Relaxed surfaces of B5Zr2TbMgNa (P-3)

Miller indices refer to the conventional cell with roughly a = 6.4 Å, c = 35.7 Å. A slab's termination, or an adsorbate's site, needn't be the most stable one. Unless it was free, the lattice is the bulk crystal's, which may come from another functional.

A (11-20) slab (160 B, 32 Mg, 32 Na, 32 Tb and 64 Zr atoms), relaxed in r2SCAN+rVV10 with the first 118 atoms held:
320
Lattice="11.0363 0 0 0 36.1851 0 0 0 28.1899" pbc="T T F"
Mg 3.682 24.198 12.441
B 1.839 0 12.502
B 3.679 0 12.502
B 7.358 0 12.502
B 9.197 0 12.502
Zr 0 1.761 12.502
Zr 5.518 1.76 12.502
B 1.839 3.532 12.502
B 3.679 3.532 12.502
B 7.357 3.532 12.502
B 9.197 3.532 12.502
Zr 0 5.301 12.502
Zr 5.518 5.301 12.502
B 1.839 7.063 12.502
B 3.679 7.059 12.503
B 7.358 7.062 12.503
B 9.197 7.061 12.502
Tb 0.002 8.973 12.492
Tb 5.518 8.966 12.502
Mg 1.839 12.067 12.502
Na 1.839 18.125 12.502
Na 9.197 18.06 12.502
Mg 9.197 24.118 12.502
Tb 5.518 27.219 12.502
Tb 11.034 27.212 12.512
B 1.839 29.124 12.502
B 3.678 29.123 12.501
B 7.358 29.126 12.501
B 9.197 29.122 12.502
Zr 0 30.884 12.502
Zr 5.518 30.884 12.502
B 1.839 32.653 12.502
B 3.679 32.653 12.502
B 7.358 32.653 12.502
B 9.197 32.653 12.502
Zr 0 34.425 12.502
Zr 5.518 34.425 12.502
Mg 7.355 11.987 12.563
Na 7.387 21.173 13.52
Na 3.702 21.173 13.611
Na 10.984 21.173 13.56
B 0.92 0 14.095
B 4.598 0 14.095
B 6.438 0 14.095
B 10.117 0 14.095
Zr 2.759 1.761 14.095
Zr 8.277 1.761 14.095
B 0.92 3.532 14.095
B 4.599 3.532 14.095
B 6.438 3.532 14.095
B 10.117 3.532 14.095
Zr 2.759 5.301 14.095
Zr 8.278 5.301 14.095
B 0.919 7.059 14.094
B 4.597 7.062 14.095
B 6.439 7.059 14.095
B 10.117 7.062 14.094
Tb 2.75 8.973 14.098
Tb 8.285 8.973 14.101
Mg 4.547 11.987 14.062
Mg 10.171 11.987 14.067
Mg 0.972 24.198 14.128
Mg 6.383 24.198 14.123
Tb 2.768 27.212 14.092
Tb 8.27 27.212 14.089
B 0.921 29.123 14.095
B 4.599 29.126 14.096
B 6.437 29.123 14.096
B 10.116 29.126 14.095
Zr 2.759 30.884 14.095
Zr 8.277 30.884 14.095
B 0.92 32.653 14.095
B 4.598 32.653 14.095
B 6.438 32.653 14.095
B 10.117 32.653 14.095
Zr 2.759 34.425 14.095
Zr 8.277 34.425 14.095
Na 1.816 15.012 14.578
Na 5.571 15.012 14.63
Na 9.167 15.012 14.67
Mg 9.2 24.198 15.626
B 1.839 0 15.688
B 3.679 0 15.688
B 7.358 0 15.688
B 9.197 0 15.688
Zr 0 1.76 15.688
Zr 5.518 1.761 15.688
B 1.839 3.532 15.688
B 3.679 3.532 15.688
B 7.358 3.532 15.688
B 9.197 3.532 15.688
Zr 0 5.301 15.688
Zr 5.518 5.301 15.688
B 1.84 7.062 15.689
B 3.679 7.061 15.688
B 7.358 7.063 15.688
B 9.197 7.059 15.689
Tb 0 8.966 15.688
Tb 5.52 8.973 15.678
Mg 1.837 11.987 15.749
Mg 7.358 12.067 15.688
Na 3.679 18.06 15.688
Na 7.358 18.125 15.688
Mg 3.679 24.118 15.688
Tb 0 27.219 15.688
Tb 5.516 27.212 15.698
B 1.84 29.126 15.687
B 3.679 29.122 15.688
B 7.358 29.124 15.688
B 9.196 29.123 15.687
Zr 0 30.884 15.688
Zr 5.518 30.884 15.688
B 1.839 32.653 15.688
B 3.679 32.653 15.688
B 7.358 32.653 15.688
B 9.197 32.653 15.688
Zr 0 34.425 15.688
Zr 5.518 34.425 15.688
Mg 9.367 11.082 8.135
Mg 3.846 11.364 8.239
Na 5.438 14.452 8.278
Na 1.972 14.43 8.426
Na 9.286 14.291 8.498
Tb 0.053 8.343 8.667
Tb 5.554 8.416 8.718
Tb 0.008 27.681 8.816
Tb 5.545 27.665 8.829
Mg 9.108 24.543 9.238
Zr 0.001 1.745 9.26
Zr 5.519 1.748 9.259
Zr 0 5.143 9.258
Zr 5.521 5.16 9.256
Na 3.594 17.842 9.335
Zr -0.001 31 9.257
Zr 5.517 30.996 9.256
Zr 0.001 34.43 9.259
Zr 5.519 34.428 9.259
B 3.62 -0.003 9.422
B 9.138 -0.004 9.422
B 1.897 3.473 9.415
B 3.63 3.47 9.415
B 7.414 3.472 9.417
B 9.147 3.47 9.416
B 1.921 6.871 9.393
B 3.633 6.897 9.379
B 7.427 6.888 9.392
B 9.143 6.893 9.379
Mg 1.124 11.507 9.442
Mg 6.818 11.691 9.432
Mg 3.648 24.42 9.358
B 1.915 29.243 9.404
B 3.633 29.244 9.386
B 7.432 29.245 9.404
B 9.15 29.254 9.386
B 1.897 32.697 9.417
B 3.628 32.699 9.415
B 7.414 32.697 9.417
B 9.146 32.698 9.414
B 1.901 36.181 9.422
B 7.419 36.181 9.422
Na 5.417 21.391 10.386
Na 9.189 21.407 10.361
Na 1.912 21.45 10.449
Tb 2.77 8.902 10.73
Tb 8.29 8.908 10.733
Mg 0.754 24.528 10.704
B 10.141 7.003 10.848
Mg 6.403 24.492 10.795
Tb 2.774 27.271 10.787
Tb 8.308 27.282 10.797
B 4.613 -0.003 10.89
B 6.425 -0.003 10.89
B 10.131 -0.004 10.89
Zr 2.761 1.747 10.916
Zr 8.278 1.747 10.916
B 0.91 3.493 10.904
B 4.613 3.495 10.902
B 6.427 3.496 10.902
B 10.129 3.492 10.904
Zr 2.765 5.234 10.917
Zr 8.28 5.238 10.916
B 0.911 7 10.856
B 4.623 7.008 10.855
B 6.427 7.009 10.862
B 0.909 29.167 10.87
B 4.623 29.17 10.865
B 6.429 29.167 10.87
B 10.142 29.175 10.867
Zr 2.762 30.933 10.908
Zr 8.28 30.934 10.909
B 0.908 32.68 10.899
B 4.612 32.68 10.899
B 6.426 32.68 10.899
B 10.131 32.682 10.899
Zr 2.76 34.429 10.913
Zr 8.278 34.429 10.913
B 0.907 36.181 10.891
Mg 9.81 11.971 11.05
Mg 4.446 11.871 11.089
Na 7.302 14.966 11.324
Na 0.078 14.934 11.52
Na 3.702 14.963 11.561
Na 5.556 18.154 12.391
Na 0.066 18.063 15.982
Na 5.637 21.313 16.444
Na 1.947 21.27 16.541
Na 9.371 21.229 16.936
Mg 1.042 24.315 17.194
B 0.926 0.004 17.265
B 4.588 0.005 17.264
B 6.444 0.004 17.265
B 10.106 0.004 17.265
Zr 2.757 1.761 17.258
Zr 8.275 1.761 17.257
B 0.924 3.516 17.266
B 4.587 3.516 17.265
B 6.442 3.516 17.266
B 10.106 3.516 17.265
Zr 2.753 5.278 17.276
Zr 8.271 5.277 17.276
B 0.911 7.05 17.315
B 6.426 7.047 17.313
B 10.11 7.05 17.31
B 4.592 7.051 17.308
Mg 10.18 11.842 17.254
Mg 4.812 11.86 17.329
Mg 6.62 24.338 17.261
B 0.917 29.144 17.322
B 4.594 29.14 17.319
B 6.431 29.136 17.325
B 10.114 29.144 17.316
Zr 2.757 30.914 17.282
Zr 8.273 30.912 17.282
B 0.925 32.679 17.264
B 4.587 32.679 17.262
B 6.444 32.678 17.264
B 10.104 32.678 17.263
Zr 2.757 34.434 17.256
Zr 8.275 34.433 17.256
Tb 2.751 8.929 17.407
Tb 8.258 8.921 17.395
Tb 2.754 27.245 17.475
Tb 8.276 27.249 17.478
Na 7.386 14.693 17.85
Na 3.628 14.896 17.798
Na 0.135 14.799 17.954
Mg 4.083 23.485 18.686
Mg 9.637 24.184 18.776
B 1.849 0.008 18.878
B 3.662 0.008 18.878
B 7.368 0.008 18.877
B 9.18 0.008 18.878
Zr 5.513 1.752 18.852
Zr 11.032 1.751 18.852
B 1.845 3.484 18.874
B 3.661 3.484 18.874
B 7.363 3.484 18.874
B 9.179 3.484 18.873
Zr 5.507 5.224 18.876
Zr 11.026 5.226 18.876
B 1.836 6.972 18.939
B 3.652 6.971 18.94
B 7.354 6.969 18.939
B 9.169 6.972 18.939
Mg 2.116 11.694 18.948
Zr 5.51 30.987 18.872
Zr 11.027 30.989 18.876
B 1.845 32.721 18.869
B 3.663 32.721 18.869
B 7.363 32.719 18.869
B 9.18 32.72 18.871
Zr 5.515 34.453 18.85
Zr 11.032 34.452 18.851
Tb 11.008 8.902 19.046
Na 3.926 19.518 18.979
B 1.843 29.246 18.967
B 3.656 29.242 18.967
B 7.355 29.231 18.964
B 9.171 29.241 18.97
Tb 5.496 8.888 19.053
Mg 7.735 11.553 19.099
Tb 5.472 27.308 19.101
Tb 11.02 27.35 19.086
Na 7.076 21.709 19.684
Na 0.877 21.853 19.853
Mg 1.898 24.917 20.056
Mg 7.249 24.852 20.246
B 0.857 0.01 20.349
B 4.654 0.01 20.35
B 6.375 0.01 20.349
B 10.172 0.009 20.349
B 0.862 3.463 20.366
B 4.641 3.461 20.364
B 6.381 3.462 20.366
B 10.159 3.461 20.363
B 0.841 6.885 20.422
B 4.638 6.889 20.42
B 6.36 6.875 20.424
B 10.157 6.893 20.416
B 0.844 29.372 20.445
B 4.658 29.358 20.428
B 6.364 29.361 20.442
B 10.173 29.353 20.435
B 10.158 32.749 20.363
B 0.865 32.754 20.365
B 4.642 32.751 20.363
B 6.384 32.753 20.364
Zr 2.755 1.748 20.515
Zr 8.272 1.747 20.515
Zr 2.748 5.139 20.531
Zr 8.267 5.138 20.531
Zr 2.748 31.095 20.533
Zr 8.256 31.089 20.538
Zr 2.756 34.458 20.516
Zr 8.272 34.457 20.517
Tb 2.719 8.39 21.004
Tb 8.237 8.383 21.013
Tb 2.738 27.918 21.149
Tb 8.238 27.876 21.11
Na 4.567 24.315 21.905
